Relaxed structures from a DFT study of interstitial H near the interface of orthorhombic Hf0.5Zr0.5O2(100) on amorphous SiO2

They can include metastable forms and reference structures, such as a clean host or a free molecule. Learned potentials proposed many of the starting structures, and made any amorphous part.

A periodic cell (HHf25O174Si37Zr25, charge +1), relaxed in r2SCAN:
262
Lattice="11.3069 0 0 0.0483 11.343 0 0 0 25.8547" pbc="T T T"
O 8.657 5.84 0.046
O 11.236 10.169 0.032
O 2.904 6.041 0.13
O 6.722 1.059 0.156
O 4.931 7.674 0.214
O 9.297 1.863 0.302
O 7.271 8.83 0.251
O 2.473 10.924 0.344
O 4.862 4.147 0.404
O 0.163 6.404 0.37
Zr 2.387 1.808 0.933
Zr 9.109 4.066 1.017
Zr 11.32 8.46 1.137
Hf 3.556 9.301 1.079
Hf 5.887 2.777 1.339
Hf 1.436 5.051 1.282
Zr 4.683 5.877 1.29
Zr 6.828 10.694 1.27
Hf 10.465 0.54 1.406
Hf 8.247 7.393 1.398
O 10.99 3.832 1.735
O 8.794 10.716 1.732
O 4.225 1.589 1.765
O 1.882 8.332 1.845
O 6.607 6.212 1.852
O 0.909 1.063 2.439
O 7.664 3.312 2.425
O 5.318 10.053 2.399
O 2.038 3.339 2.494
O 9.936 7.889 2.537
O 3.104 5.533 2.558
O 8.876 5.597 2.625
O 11.054 10.171 2.647
O 6.46 1.014 2.741
O 4.182 7.857 2.67
O 9.785 1.66 3.043
O 5.269 4.071 2.984
O 0.731 6.154 3.011
O 7.506 8.654 2.971
O 2.998 10.673 2.983
Zr 4.583 0.485 3.612
Zr 0.225 2.833 3.607
Zr 7.062 5.116 3.672
Zr 2.449 7.361 3.691
Zr 9.286 9.678 3.71
Hf 7.941 1.8 4.022
Hf 3.455 4.05 4.043
Hf 10.291 6.298 4.041
Hf 5.674 8.581 3.97
Hf 1.243 10.876 3.971
O 3.526 1.987 4.458
O 10.338 4.23 4.499
O 5.826 6.526 4.47
O 1.26 8.8 4.489
O 8.115 11.094 4.503
O 0.506 1.285 5.011
O 9.578 8.083 5.05
O 5.073 10.332 5.022
O 7.297 3.548 5.054
O 2.792 5.799 5.089
O 1.686 3.548 5.234
O 8.482 5.817 5.242
O 6.204 1.285 5.337
O 3.947 8.084 5.264
O 10.732 10.379 5.256
O 9.18 2.008 5.732
O 4.697 4.241 5.716
O 0.205 6.524 5.72
O 6.97 8.804 5.669
O 2.493 11.086 5.679
Zr 2.312 1.798 6.297
Zr 9.109 4.071 6.322
Zr 4.587 6.346 6.307
Zr 0.078 8.632 6.292
Zr 6.864 10.882 6.297
Hf 10.368 0.63 6.618
Hf 8.127 7.423 6.611
Hf 3.657 9.69 6.623
Hf 5.866 2.866 6.679
Hf 1.369 5.127 6.665
O 6.44 6.226 7.106
O 1.935 8.563 7.118
O 4.144 1.731 7.183
O 10.957 3.977 7.157
O 8.692 10.828 7.16
O 0.833 1.124 7.594
O 9.901 7.952 7.642
O 7.632 3.429 7.723
O 3.149 5.659 7.685
O 5.413 10.236 7.662
O 11.041 10.219 7.83
O 1.998 3.392 7.944
O 8.785 5.688 7.856
O 4.286 7.982 7.861
O 6.537 1.159 7.988
O 0.76 6.262 8.344
O 7.518 8.566 8.322
O 9.769 1.758 8.41
O 5.242 3.951 8.423
O 3.066 10.82 8.366
Zr 6.948 5.221 8.937
Zr 2.512 7.437 8.893
Zr 9.22 9.744 8.905
Zr 4.757 0.645 8.984
Zr 0.182 2.892 8.969
Hf 10.22 6.426 9.195
Hf 1.224 10.831 9.158
Hf 5.706 8.712 9.304
Hf 7.941 1.932 9.372
Hf 3.429 4.04 9.369
O 1.209 8.773 9.644
O 5.701 6.615 9.68
O 10.31 4.363 9.821
O 3.532 1.974 9.992
O 8.286 11.283 9.963
O 0.629 1.221 10.117
O 9.612 8.165 10.237
O 2.732 5.832 10.262
O 5.152 10.468 10.271
O 7.306 3.71 10.425
O 8.416 5.989 10.414
O 10.718 10.392 10.372
O 3.896 8.212 10.539
O 6.193 1.462 10.647
O 1.607 3.553 10.638
O 7.034 8.964 10.936
O 11.317 6.558 11.025
O 9.177 2.217 11.148
O 4.667 4.307 11.059
O 2.263 10.846 11.125
Zr 2.185 1.561 11.536
Zr 9.046 4.296 11.517
Zr 4.457 6.417 11.463
Zr 0.148 8.68 11.464
Hf 10.018 0.427 11.686
Zr 6.749 10.97 11.708
Hf 8.249 7.578 11.85
Hf 1.24 5.282 11.873
Hf 5.909 3.059 12.141
O 6.391 6.41 12.159
O 1.849 8.237 12.288
Hf 3.369 9.526 12.328
O 10.875 4.01 12.52
O 0.282 1.5 12.627
O 8.482 11.127 12.598
O 3.016 5.827 12.854
O 9.899 8.211 12.894
O 3.487 0.997 12.974
O 8.785 5.834 13.01
O 10.997 10.35 12.958
O 5.183 10.402 13.117
O 6.097 1.284 13.166
O 7.455 3.837 13.246
O 4.621 7.779 13.185
O 1.9 3.297 13.282
Si 0.286 2.893 13.428
O 7.296 8.329 13.529
O 4.535 3.438 13.593
Si 6.113 7.278 13.576
Si 4.804 0.518 13.813
O 0.802 5.876 13.788
Si 10.346 9.306 14.035
Si 7.815 5.185 14.167
O 2.704 9.885 14.177
Si 2.28 6.145 14.346
Si 3.164 3.526 14.407
O 6.489 6.061 14.622
O 0.314 8.731 14.829
O 11.028 2.712 14.878
O 9.213 9.637 15.138
O 2.89 4.904 15.196
O 2.547 7.467 15.208
Si 1.881 8.951 15.195
O 4.754 0.681 15.436
O 2.853 2.358 15.487
O 8.688 5.006 15.507
O 0.353 0.311 15.973
Si 11.055 1.786 16.204
Si 4.091 1.844 16.392
O 5.046 3.166 16.546
O 9.51 7.383 16.453
O 9.501 1.601 16.604
Si 9.217 8.976 16.637
Si 9.404 5.798 16.742
O 1.794 9.579 16.705
O 10.801 5.039 17.057
Si 0.553 10.522 17.151
O 0.544 2.652 17.312
O 7.485 3.1 17.338
O 7.794 9.187 17.432
O 10.46 9.708 17.402
Si 6.022 3.608 17.761
O 3.656 1.422 17.901
Si 8.691 2.193 17.867
Si 11.085 3.832 18.117
O 6.08 5.189 18.144
O 8.626 5.6 18.129
O 0.817 0.026 18.499
O 8.071 0.957 18.687
O 9.736 3.118 18.708
Si 7.087 8.953 18.902
Si 7.316 5.839 19.008
O 5.534 2.791 19.067
O 5.476 9.135 19.192
O 0.681 4.356 19.323
O 7.289 7.412 19.297
Si 4.229 1.888 19.366
O 1.268 6.951 19.661
O 7.827 9.97 19.92
Si 8.452 0.089 19.99
Si 0.322 11 19.977
O 0.548 9.421 20.08
O 10.079 11.313 20.115
O 4.694 0.582 20.171
Si 1.171 5.481 20.337
O 3.259 2.7 20.405
O 7.438 5.086 20.428
O 3.087 8.774 20.388
Si 1.554 8.28 20.548
Si 4.691 8.851 20.603
O 2.645 5.166 20.892
O 1.016 0.487 21.132
O 7.961 0.906 21.27
O 5.063 4.362 21.259
O 5.2 7.49 21.333
Si 3.535 3.952 21.436
O 0.192 5.556 21.635
Si 4.679 0.211 21.75
Si 6.574 4.635 21.711
O 5.035 9.978 21.725
O 1.097 7.975 22.082
O 7.229 3.286 22.287
O 3.264 0.504 22.421
Si 7.239 1.689 22.443
Si 1.683 0.693 22.572
O 5.747 1.089 22.588
O 6.489 5.801 22.841
Si 0.452 6.663 22.793
Si 5.462 7.057 22.87
O 3.274 3.753 23.035
O 1.339 2.154 23.2
O 4.07 6.738 23.622
O 10.395 6.813 23.642
O 1.233 10.913 23.648
O 6.177 8.242 23.742
O 8.104 1.412 23.792
O 1.58 6.233 23.858
Si 2.438 2.93 24.155
Si 2.807 6.971 24.628
H 11.118 4.128 24.798
O 3.287 1.84 24.983
O 10.269 4.548 24.995
Si 10.12 6.334 25.181
O 2.586 8.481 25.17
Si 5.887 8.692 25.245
Si 1.149 11.036 25.238
Si 7.924 1.905 25.29
O 1.741 3.65 25.51
O 5.21 10.111 25.64
O 7.409 3.392 25.672
O 0.568 1.158 25.761
O 9.711 7.917 25.81

A periodic cell (HHf25O174Si37Zr25, net moment 1 μB), relaxed in r2SCAN:
262
Lattice="11.3069 0 0 0.0483 11.343 0 0 0 25.8547" pbc="T T T"
O 8.638 5.833 0.004
O 11.244 10.149 0.048
O 2.898 6.012 0.123
O 6.739 1 0.197
O 4.933 7.627 0.207
O 7.281 8.781 0.25
O 9.308 1.841 0.279
O 2.484 10.904 0.348
O 4.854 4.101 0.381
O 0.162 6.396 0.365
Zr 2.38 1.805 0.939
Zr 9.11 4.048 0.979
Hf 3.561 9.274 1.068
Zr 11.29 8.445 1.172
Hf 1.413 5.045 1.294
Zr 4.67 5.82 1.285
Zr 6.838 10.608 1.313
Hf 10.467 0.545 1.411
Hf 5.885 2.749 1.351
Hf 8.227 7.33 1.456
O 11.015 3.783 1.709
O 8.817 10.738 1.738
O 4.213 1.573 1.769
O 6.597 6.176 1.809
O 1.878 8.319 1.827
O 0.913 1.058 2.443
O 7.657 3.287 2.422
O 5.255 10.052 2.391
O 2.048 3.331 2.499
O 8.988 5.493 2.536
O 3.078 5.534 2.558
O 9.903 7.899 2.582
O 4.176 7.843 2.667
O 11.055 10.17 2.659
O 6.448 0.989 2.767
O 7.455 8.819 2.902
O 5.238 4.081 2.952
O 0.704 6.163 3.004
O 2.975 10.669 3.003
O 9.784 1.659 3.052
Zr 4.564 0.474 3.608
Zr 0.214 2.838 3.599
Zr 7.095 5.158 3.638
Zr 2.434 7.358 3.679
Zr 9.273 9.707 3.705
Hf 7.924 1.821 4.024
Hf 3.459 4.05 4.036
Hf 10.241 6.307 4.038
Hf 5.662 8.571 3.968
Hf 1.233 10.881 3.978
O 3.521 1.987 4.465
O 10.349 4.225 4.511
O 5.783 6.536 4.492
O 1.246 8.801 4.489
O 8.124 11.118 4.532
O 0.504 1.29 5.018
O 5.075 10.33 5.024
O 7.299 3.556 5.084
O 2.78 5.802 5.086
O 9.555 8.106 5.065
O 1.685 3.551 5.242
O 8.514 5.807 5.273
O 3.916 8.099 5.262
O 10.729 10.386 5.267
O 6.198 1.291 5.352
O 9.182 2.011 5.739
O 4.685 4.24 5.724
O 0.194 6.533 5.716
O 6.969 8.805 5.661
O 2.488 11.091 5.692
Zr 2.311 1.807 6.293
Zr 9.106 4.063 6.32
Zr 4.588 6.349 6.282
Zr 0.07 8.63 6.281
Zr 6.863 10.887 6.291
Hf 10.367 0.634 6.614
Hf 8.125 7.424 6.604
Hf 3.653 9.694 6.618
Hf 5.875 2.88 6.67
Hf 1.361 5.134 6.651
O 6.438 6.227 7.115
O 1.925 8.573 7.127
O 4.143 1.739 7.189
O 10.959 3.982 7.171
O 8.687 10.837 7.175
O 0.828 1.129 7.598
O 9.894 7.957 7.65
O 7.632 3.434 7.746
O 3.137 5.664 7.686
O 5.408 10.243 7.663
O 11.037 10.221 7.834
O 1.997 3.395 7.95
O 8.78 5.694 7.871
O 4.282 7.991 7.864
O 6.537 1.164 7.996
O 0.752 6.272 8.345
O 7.513 8.575 8.326
O 9.767 1.764 8.421
O 5.24 3.962 8.43
O 3.064 10.827 8.374
Zr 6.944 5.231 8.933
Zr 2.506 7.44 8.881
Zr 9.218 9.749 8.9
Zr 4.751 0.655 8.974
Zr 0.18 2.898 8.964
Hf 10.214 6.433 9.193
Hf 1.219 10.835 9.151
Hf 5.7 8.72 9.297
Hf 7.936 1.942 9.37
Hf 3.426 4.052 9.356
O 5.696 6.626 9.689
O 1.209 8.778 9.653
O 10.308 4.369 9.832
O 3.532 1.983 9.997
O 8.29 11.291 9.981
O 0.632 1.224 10.117
O 9.608 8.17 10.244
O 2.728 5.839 10.264
O 5.153 10.476 10.27
O 7.3 3.718 10.436
O 8.412 5.996 10.423
O 10.717 10.397 10.375
O 3.891 8.222 10.549
O 1.601 3.56 10.642
O 6.19 1.47 10.652
O 7.027 8.969 10.945
O 11.315 6.565 11.03
O 4.661 4.314 11.063
O 2.262 10.851 11.129
O 9.171 2.225 11.158
Zr 2.182 1.568 11.528
Zr 9.043 4.302 11.517
Zr 4.456 6.423 11.461
Zr 0.145 8.685 11.46
Hf 10.003 0.431 11.682
Zr 6.747 10.978 11.702
Hf 8.245 7.583 11.849
Hf 1.236 5.285 11.868
Hf 5.906 3.065 12.131
O 6.39 6.408 12.167
O 1.841 8.247 12.301
Hf 3.365 9.529 12.318
O 10.869 4.016 12.529
O 0.274 1.502 12.626
O 8.475 11.13 12.61
O 3.01 5.831 12.853
O 9.896 8.213 12.897
O 3.478 1.006 12.978
O 8.783 5.838 13.018
O 10.991 10.357 12.96
O 5.176 10.407 13.113
O 6.092 1.289 13.166
O 4.618 7.778 13.192
O 1.895 3.3 13.284
O 7.449 3.838 13.252
Si 0.281 2.893 13.427
O 7.294 8.327 13.539
O 4.534 3.443 13.597
Si 6.11 7.277 13.58
Si 4.797 0.523 13.806
O 0.797 5.88 13.791
Si 10.344 9.31 14.033
Si 7.81 5.185 14.166
O 2.707 9.889 14.181
Si 2.275 6.148 14.342
Si 3.161 3.531 14.402
O 6.487 6.062 14.631
O 0.31 8.741 14.835
O 11.03 2.708 14.882
O 9.211 9.632 15.142
O 2.885 4.908 15.196
O 2.541 7.468 15.21
Si 1.881 8.955 15.191
O 4.749 0.681 15.432
O 2.848 2.365 15.488
O 8.685 4.999 15.508
O 0.354 0.307 15.976
Si 11.057 1.781 16.204
Si 4.086 1.842 16.385
O 5.046 3.16 16.547
O 9.517 7.374 16.457
O 9.504 1.591 16.61
Si 9.221 8.966 16.636
Si 9.404 5.787 16.74
O 1.796 9.577 16.707
O 10.8 5.028 17.06
Si 0.555 10.516 17.153
O 0.543 2.644 17.318
O 7.485 3.086 17.343
O 7.796 9.168 17.433
O 10.46 9.701 17.404
Si 6.022 3.594 17.764
O 3.65 1.416 17.894
Si 8.692 2.18 17.872
Si 11.083 3.823 18.123
O 6.079 5.174 18.148
O 8.625 5.588 18.127
O 0.815 0.021 18.502
O 8.072 0.946 18.695
O 9.734 3.107 18.714
Si 7.088 8.932 18.902
Si 7.319 5.821 19.011
O 5.534 2.771 19.066
O 5.477 9.107 19.187
O 0.675 4.346 19.331
O 7.296 7.393 19.303
Si 4.223 1.872 19.362
O 1.277 6.933 19.663
O 7.822 9.954 19.919
Si 8.45 0.072 19.996
Si 0.322 10.982 19.978
O 0.555 9.402 20.062
O 10.077 11.287 20.112
O 4.679 0.557 20.158
Si 1.169 5.468 20.349
O 3.258 2.685 20.402
O 7.442 5.059 20.424
O 3.092 8.758 20.388
Si 1.558 8.265 20.549
Si 4.696 8.827 20.604
O 2.644 5.144 20.896
O 1.007 0.462 21.141
O 7.961 0.879 21.279
O 5.066 4.338 21.256
O 5.203 7.467 21.331
Si 3.536 3.931 21.441
O 0.185 5.556 21.639
Si 4.671 0.19 21.74
Si 6.577 4.609 21.71
O 5.049 9.961 21.715
O 1.093 7.971 22.079
O 7.237 3.26 22.281
O 3.256 0.467 22.41
Si 7.233 1.664 22.451
Si 1.678 0.668 22.582
O 5.731 1.083 22.567
O 6.498 5.778 22.832
Si 0.449 6.663 22.802
Si 5.464 7.029 22.872
O 3.277 3.726 23.034
O 1.34 2.136 23.189
O 4.073 6.688 23.61
O 10.396 6.832 23.648
O 6.173 8.215 23.738
O 1.231 10.892 23.658
O 8.076 1.37 23.802
O 1.585 6.22 23.847
Si 2.433 2.91 24.159
Si 2.817 6.945 24.627
H 11.151 4.148 24.815
O 3.279 1.814 24.977
O 10.286 4.552 24.979
O 2.617 8.462 25.142
Si 10.109 6.341 25.188
Si 7.911 1.854 25.309
Si 5.898 8.647 25.253
Si 1.155 11.013 25.253
O 1.737 3.636 25.499
O 5.22 10.067 25.644
O 7.392 3.346 25.668
O 0.578 1.141 25.759
O 9.711 7.904 25.845

A periodic cell (HHf25O174Si37Zr25, charge -1), relaxed in r2SCAN:
262
Lattice="11.3069 0 0 0.0483 11.343 0 0 0 25.8547" pbc="T T T"
O 2.998 5.974 0.033
O 8.806 5.748 0.081
O 5.053 7.623 0.141
O 9.806 7.854 0.074
O 6.717 1.087 0.185
O 9.32 1.811 0.241
O 7.381 8.834 0.176
O 11.303 10.113 0.174
O 0.501 6.693 0.342
O 2.565 10.867 0.302
O 4.948 4.168 0.369
Zr 2.461 1.715 0.918
Hf 1.36 4.912 0.916
Hf 3.673 9.225 0.899
Zr 9.333 3.987 1.094
Hf 5.946 2.816 1.343
Zr 4.64 5.848 1.331
Zr 6.843 10.67 1.293
Hf 10.5 0.578 1.407
H 10.986 2.738 1.432
Hf 8.218 7.343 1.352
Zr 0.037 8.414 1.424
O 4.275 1.666 1.778
O 2.013 8.635 1.838
O 8.802 10.794 1.754
O 6.557 6.24 1.862
O 2.011 3.316 2.326
O 5.213 10.126 2.32
O 11.089 4.728 2.397
O 0.923 1.032 2.471
O 7.636 3.332 2.484
O 2.889 5.606 2.506
O 8.758 5.594 2.649
O 4.253 7.837 2.591
O 9.703 7.922 2.59
O 6.485 1.012 2.756
O 11.015 10.188 2.768
O 5.18 4.197 2.947
O 7.393 8.828 2.858
O 9.741 1.708 3.079
O 0.61 7.003 3.064
O 2.989 10.907 3.131
Zr 0.18 2.872 3.45
Zr 4.572 0.583 3.635
Zr 2.471 7.512 3.632
Zr 7.017 5.156 3.68
Zr 9.223 9.704 3.73
Hf 10.318 6.156 3.923
Hf 5.653 8.654 3.928
Hf 7.907 1.847 4.047
Hf 3.355 4.151 3.986
Hf 1.227 10.965 4.042
O 3.502 2.113 4.468
O 5.829 6.611 4.483
O 8.087 11.148 4.544
O 10.246 4.144 4.609
O 1.408 8.975 4.643
O 0.465 1.382 5.035
O 5.073 10.384 5.004
O 7.234 3.597 5.088
O 2.762 5.908 5.056
O 9.574 8.135 5.076
O 1.633 3.66 5.179
O 8.467 5.858 5.24
O 6.144 1.339 5.347
O 3.959 8.156 5.251
O 10.695 10.431 5.302
O 6.987 8.858 5.633
O 4.645 4.319 5.688
O 0.143 6.518 5.707
O 9.084 2.02 5.807
O 2.488 11.222 5.773
Zr 0.05 8.657 6.245
Zr 2.267 1.911 6.27
Zr 9.085 4.107 6.328
Zr 4.566 6.404 6.27
Zr 6.841 10.929 6.282
Hf 10.347 0.681 6.613
Hf 1.335 5.192 6.643
Hf 8.138 7.462 6.564
Hf 3.604 9.739 6.593
Hf 5.813 2.936 6.66
O 6.417 6.277 7.106
O 4.102 1.81 7.202
O 10.94 4.023 7.198
O 1.91 8.596 7.16
O 8.661 10.876 7.194
O 0.805 1.187 7.609
O 5.367 10.28 7.632
O 7.578 3.474 7.749
O 3.12 5.716 7.674
O 9.88 7.993 7.661
O 11.024 10.254 7.831
O 1.979 3.448 7.936
O 8.763 5.731 7.859
O 4.267 8.028 7.861
O 6.502 1.199 7.987
O 7.492 8.614 8.317
O 9.744 1.806 8.446
O 5.205 4.025 8.418
O 0.736 6.311 8.352
O 3.048 10.844 8.4
Zr 6.924 5.276 8.911
Zr 2.492 7.481 8.876
Zr 9.204 9.78 8.882
Zr 4.715 0.684 8.951
Zr 0.162 2.931 8.958
Hf 1.195 10.87 9.138
Hf 10.195 6.471 9.184
Hf 3.401 4.091 9.347
Hf 5.686 8.752 9.273
Hf 7.901 1.977 9.352
O 5.671 6.661 9.691
O 1.192 8.812 9.663
O 10.289 4.404 9.838
O 3.51 2.018 9.999
O 8.269 11.324 9.988
O 0.62 1.252 10.119
O 9.589 8.202 10.248
O 5.156 10.508 10.243
O 2.711 5.868 10.265
O 7.275 3.754 10.425
O 8.388 6.03 10.411
O 10.694 10.429 10.367
O 6.165 1.506 10.64
O 1.576 3.591 10.641
O 3.875 8.257 10.562
O 7.005 8.989 10.949
O 11.296 6.595 11.029
O 4.641 4.341 11.06
O 2.241 10.873 11.137
O 9.134 2.253 11.163
Zr 0.127 8.717 11.448
Zr 2.161 1.592 11.519
Zr 9.024 4.327 11.498
Zr 4.442 6.451 11.457
Hf 9.967 0.457 11.669
Zr 6.736 11.004 11.673
Hf 8.226 7.609 11.841
Hf 1.212 5.311 11.859
Hf 5.89 3.088 12.107
O 6.377 6.417 12.168
O 1.817 8.267 12.31
Hf 3.34 9.548 12.306
O 10.846 4.036 12.534
O 0.247 1.52 12.613
O 8.456 11.141 12.612
O 2.989 5.842 12.848
O 9.885 8.228 12.894
O 3.457 1.02 12.975
O 8.771 5.856 13.003
O 10.975 10.38 12.952
O 6.075 1.306 13.146
O 5.159 10.418 13.081
O 7.434 3.849 13.239
O 4.606 7.778 13.206
O 1.874 3.304 13.285
Si 0.257 2.906 13.418
O 7.283 8.334 13.546
O 4.518 3.454 13.588
Si 6.101 7.282 13.582
Si 4.784 0.53 13.777
O 0.779 5.887 13.796
Si 10.339 9.326 14.019
Si 7.805 5.191 14.147
O 2.708 9.897 14.19
Si 2.261 6.15 14.336
Si 3.147 3.534 14.391
O 6.492 6.067 14.636
O 0.304 8.762 14.831
O 11.009 2.69 14.874
O 9.206 9.635 15.133
O 2.87 4.908 15.191
O 2.529 7.466 15.21
Si 1.879 8.956 15.185
O 4.746 0.667 15.407
O 2.848 2.366 15.483
O 8.705 4.98 15.472
O 0.37 0.278 15.965
Si 11.065 1.749 16.184
Si 4.087 1.823 16.36
O 9.536 7.354 16.429
O 5.06 3.13 16.537
O 9.522 1.534 16.616
Si 9.223 8.943 16.61
Si 9.434 5.763 16.697
O 1.795 9.554 16.714
O 10.831 5.006 17.035
Si 0.55 10.491 17.149
O 0.559 2.614 17.291
O 7.51 3.031 17.324
O 7.788 9.133 17.393
O 10.454 9.677 17.396
Si 6.047 3.536 17.749
O 3.659 1.377 17.866
Si 8.719 2.141 17.875
Si 11.107 3.796 18.095
O 6.101 5.114 18.136
O 8.649 5.546 18.075
O 0.838 11.339 18.505
O 8.116 0.922 18.731
O 9.758 3.088 18.694
Si 7.077 8.878 18.854
O 5.578 2.683 19.041
Si 7.353 5.774 18.969
O 5.46 9.013 19.131
Si 4.258 1.795 19.332
O 0.708 4.289 19.308
O 7.327 7.346 19.251
O 1.312 6.849 19.685
O 7.783 9.907 19.879
O 0.638 9.33 20.018
Si 0.334 10.898 19.979
Si 8.509 11.338 20.003
O 4.685 0.461 20.11
O 10.077 11.133 20.126
O 3.321 2.615 20.385
O 7.516 5.008 20.373
Si 1.191 5.382 20.362
O 3.128 8.632 20.472
Si 1.575 8.175 20.582
Si 4.741 8.73 20.584
O 2.657 5.048 20.92
O 0.991 0.371 21.16
O 5.115 4.346 21.168
O 7.992 0.763 21.317
O 5.322 7.388 21.279
Si 3.612 3.864 21.412
Si 6.631 4.559 21.645
O 0.197 5.457 21.642
Si 4.697 0.086 21.694
O 5.148 9.876 21.66
O 1.014 7.892 22.083
O 7.249 3.184 22.184
O 3.268 0.25 22.364
Si 7.229 1.601 22.431
O 5.719 1.034 22.509
Si 1.707 0.53 22.589
O 6.606 5.707 22.786
Si 0.478 6.537 22.829
Si 5.586 6.968 22.827
O 3.443 3.598 23.002
O 1.476 2.026 23.155
O 4.19 6.62 23.534
O 6.296 8.163 23.675
O 1.223 10.792 23.683
O 8.042 1.388 23.806
O 1.717 6.137 23.765
O 10.477 6.594 23.76
Si 2.608 2.749 24.107
Si 2.933 6.895 24.539
O 3.43 1.662 24.944
O 2.783 8.426 25.013
Si 6.009 8.652 25.176
Si 7.919 1.911 25.308
Si 1.174 10.938 25.288
O 1.967 3.492 25.447
Si 10.333 6.312 25.374
O 5.331 10.081 25.525
O 10.838 4.633 25.631
O 0.639 1.09 25.735
O 7.517 3.419 25.72
